Relaxed surfaces of Ca6ZrO8 (Fm-3m)

Miller indices refer to the conventional cell with roughly a = 9.6 Å. A slab's termination, or an adsorbate's site, needn't be the most stable one. Unless it was free, the lattice is the bulk crystal's, which may come from another functional.

A (111) slab with H added as an adsorbate (Ca24HO32Zr4), relaxed in RPBE with the first 41 atoms held:
61
Lattice="6.8704 0 0 0 11.8999 0 0 0 26.2394" pbc="T T F"
Ca 0.14 9.956 6.545
Ca 5.145 1.266 6.551
Ca 5.025 6.874 6.599
O 6.668 8.061 7.536
O 5.424 11.145 7.492
O 3.592 1.909 7.793
O 6.758 1.827 7.864
O 5.029 5.189 7.89
O 3.541 7.759 7.885
O 1.511 10.868 7.877
O 1.836 5.099 8.008
Ca 1.753 2.97 8.712
Ca 3.387 11.885 8.988
Zr 0.033 0.058 9.078
Ca 5.113 3.06 9.142
Ca 0.034 5.939 9.109
Zr 3.344 5.903 9.054
Ca 1.774 8.851 9.07
Ca 5.149 8.859 9.216
O 1.522 0.856 10.211
O 5.366 0.805 10.279
O 3.465 4.229 10.306
O 1.925 6.877 10.321
O 6.825 10.177 10.269
O 4.957 6.873 10.382
O 6.85 3.984 10.489
O 3.429 9.919 10.477
Ca 0.022 2.042 11.828
Ca 1.747 4.861 11.848
Ca 5.183 5.056 11.892
Ca 3.458 7.874 11.912
Ca 1.696 10.859 11.871
Ca 5.131 10.958 11.868
O 3.415 5.932 13.251
O 6.864 11.898 13.263
O 1.522 3.043 13.358
O 5.36 3.04 13.418
O 0.03 5.688 13.433
O 1.93 9.111 13.461
O 4.958 9.06 13.528
O 3.389 11.639 13.471
Ca 1.711 0.937 14.593
Zr 0.065 3.926 14.58
Ca 3.447 3.921 14.589
Ca 1.686 6.899 14.619
Ca 5.182 1.041 14.67
Zr 3.458 9.884 14.674
Ca 6.817 9.945 14.74
Ca 5.189 7.061 14.972
O 0.09 2.201 15.824
O 1.591 4.676 15.826
O 5.236 4.856 15.835
O 0.155 8.015 15.941
O 3.311 8.113 15.889
O 4.94 10.959 15.855
O 3.25 1.882 16.132
O 1.986 10.747 16.143
H 5.272 4.642 16.777
Ca 1.61 2.974 17.193
Ca 1.684 8.757 17.22
Ca 3.597 11.883 17.261

A (111) slab with H added as an adsorbate (Ca24HO32Zr4), relaxed in RPBE with the first 41 atoms held:
61
Lattice="6.8704 0 0 0 11.8999 0 0 0 26.2394" pbc="T T F"
Ca 0.14 9.956 6.545
Ca 5.145 1.266 6.551
Ca 5.025 6.874 6.599
O 6.668 8.061 7.536
O 5.424 11.145 7.492
O 3.592 1.909 7.793
O 6.758 1.827 7.864
O 5.029 5.189 7.89
O 3.541 7.759 7.885
O 1.511 10.868 7.877
O 1.836 5.099 8.008
Ca 1.753 2.97 8.712
Ca 3.387 11.885 8.988
Zr 0.033 0.058 9.078
Ca 5.113 3.06 9.142
Ca 0.034 5.939 9.109
Zr 3.344 5.903 9.054
Ca 1.774 8.851 9.07
Ca 5.149 8.859 9.216
O 1.522 0.856 10.211
O 5.366 0.805 10.279
O 3.465 4.229 10.306
O 1.925 6.877 10.321
O 6.825 10.177 10.269
O 4.957 6.873 10.382
O 6.85 3.984 10.489
O 3.429 9.919 10.477
Ca 0.022 2.042 11.828
Ca 1.747 4.861 11.848
Ca 5.183 5.056 11.892
Ca 3.458 7.874 11.912
Ca 1.696 10.859 11.871
Ca 5.131 10.958 11.868
O 3.415 5.932 13.251
O 6.864 11.898 13.263
O 1.522 3.043 13.358
O 5.36 3.04 13.418
O 0.03 5.688 13.433
O 1.93 9.111 13.461
O 4.958 9.06 13.528
O 3.389 11.639 13.471
Ca 1.721 1.07 14.52
Ca 1.706 6.801 14.635
Ca 5.2 1.075 14.675
Ca 3.464 3.918 14.654
Zr 6.783 3.991 14.698
Zr 3.471 9.899 14.655
Ca 5.092 6.879 14.761
Ca 6.833 10.012 14.752
O 5.265 4.87 15.681
O 0.103 2.168 15.843
O 4.966 10.938 15.849
O 1.589 4.729 15.853
O 3.344 8.059 15.854
O 3.24 1.865 16.153
O 0.132 8.015 16.176
O 2.033 10.656 16.191
H 6.334 7.82 16.853
Ca 1.594 3.016 17.183
Ca 3.615 0.001 17.251
Ca 1.991 8.772 17.331

A (211) slab with H added as an adsorbate (Ca24HO32Zr4), relaxed in RPBE with the first 34 atoms held:
61
Lattice="6.8704 0 0 0 16.8291 0 0 0 22.9533" pbc="T T F"
Ca 1.833 9.05 6.333
Ca 5.107 0.344 6.389
O 1.774 4.56 6.544
O 4.968 4.604 6.493
O 0.383 10.601 6.836
Ca 6.803 5.725 7.246
Zr 3.397 5.528 7.276
O 3.569 1.387 7.376
O 3.436 10.021 7.444
O 6.732 1.305 7.465
Ca 0.136 14.069 7.452
O 1.95 7.202 7.615
Ca 1.717 2.714 7.808
O 5.398 15.521 7.943
Ca 5.445 10.72 8.12
Ca 5.117 2.927 8.244
O 4.859 6.871 8.235
Ca 1.855 11.308 8.444
O 1.494 15.434 8.443
O 3.361 4.417 8.978
Ca 3.353 16.801 9.106
Zr 0.036 0.045 9.169
Ca 3.408 8.377 9.16
O 6.799 12.66 9.164
O 6.764 4.289 9.275
O 3.248 12.573 9.673
O 1.523 1.172 10.028
Ca 5.027 13.948 10.047
O 5.333 1.128 10.056
Ca 5.105 5.769 10.166
Ca 1.67 5.45 10.287
O 4.958 10.048 10.426
O 1.897 10.092 10.397
Ca 1.592 14.1 10.406
O 6.69 15.494 10.801
Ca 6.866 2.749 11.231
O 3.344 6.885 11.271
Zr 3.455 11.218 11.277
Ca 6.803 11.304 11.344
O 3.354 15.375 11.357
O 6.767 6.795 11.546
O 4.926 12.597 11.995
Ca 5.248 16.739 12.025
O 1.409 4.381 12.238
Ca 1.687 8.386 12.202
Ca 1.967 0.398 12.361
O 1.957 12.488 12.415
Ca 5.157 8.636 12.524
O 6.841 1.265 12.97
O 5.364 4.168 13.006
O 3.286 9.906 12.982
O 0.138 9.826 13.067
Ca 3.569 13.911 13.09
Ca 3.34 5.497 13.236
Zr 0.052 5.617 13.159
O 3.781 0.796 13.531
O 1.514 6.503 14.111
O 5.175 6.818 14.117
Ca 1.667 10.962 14.098
Ca 5.27 2.182 14.165
H 5.316 7.188 14.999

A (211) slab with H added as an adsorbate (Ca24HO32Zr4), relaxed in RPBE with the first 34 atoms held:
61
Lattice="6.8704 0 0 0 16.8291 0 0 0 22.9533" pbc="T T F"
Ca 1.833 9.05 6.333
Ca 5.107 0.344 6.389
O 1.774 4.56 6.544
O 4.968 4.604 6.493
O 0.383 10.601 6.836
Ca 6.803 5.725 7.246
Zr 3.397 5.528 7.276
O 3.569 1.387 7.376
O 3.436 10.021 7.444
O 6.732 1.305 7.465
Ca 0.136 14.069 7.452
O 1.95 7.202 7.615
Ca 1.717 2.714 7.808
O 5.398 15.521 7.943
Ca 5.445 10.72 8.12
Ca 5.117 2.927 8.244
O 4.859 6.871 8.235
Ca 1.855 11.308 8.444
O 1.494 15.434 8.443
O 3.361 4.417 8.978
Ca 3.353 16.801 9.106
Zr 0.036 0.045 9.169
Ca 3.408 8.377 9.16
O 6.799 12.66 9.164
O 6.764 4.289 9.275
O 3.248 12.573 9.673
O 1.523 1.172 10.028
Ca 5.027 13.948 10.047
O 5.333 1.128 10.056
Ca 5.105 5.769 10.166
Ca 1.67 5.45 10.287
O 4.958 10.048 10.426
O 1.897 10.092 10.397
Ca 1.592 14.1 10.406
O 6.692 15.495 10.806
Ca 0.017 2.784 11.235
O 3.295 6.899 11.244
Zr 3.473 11.213 11.278
Ca 6.786 11.294 11.353
O 3.354 15.372 11.358
O 6.783 6.81 11.529
Ca 1.658 8.455 12.048
O 4.928 12.592 12.002
Ca 5.242 16.747 12.014
O 1.408 4.447 12.291
Ca 1.947 0.394 12.35
O 1.958 12.491 12.414
O 5.349 4.135 12.738
Ca 5.139 8.583 12.701
O 6.827 1.273 12.973
O 3.259 9.896 12.978
Zr 6.719 5.634 13.142
O 0.148 9.812 13.086
Ca 3.564 13.911 13.089
Ca 3.381 5.5 13.183
O 3.763 0.819 13.508
O 5.21 6.668 13.973
Ca 5.236 2.21 14.099
Ca 1.669 10.971 14.094
O 1.518 6.438 14.311
H 1.362 6.995 15.086
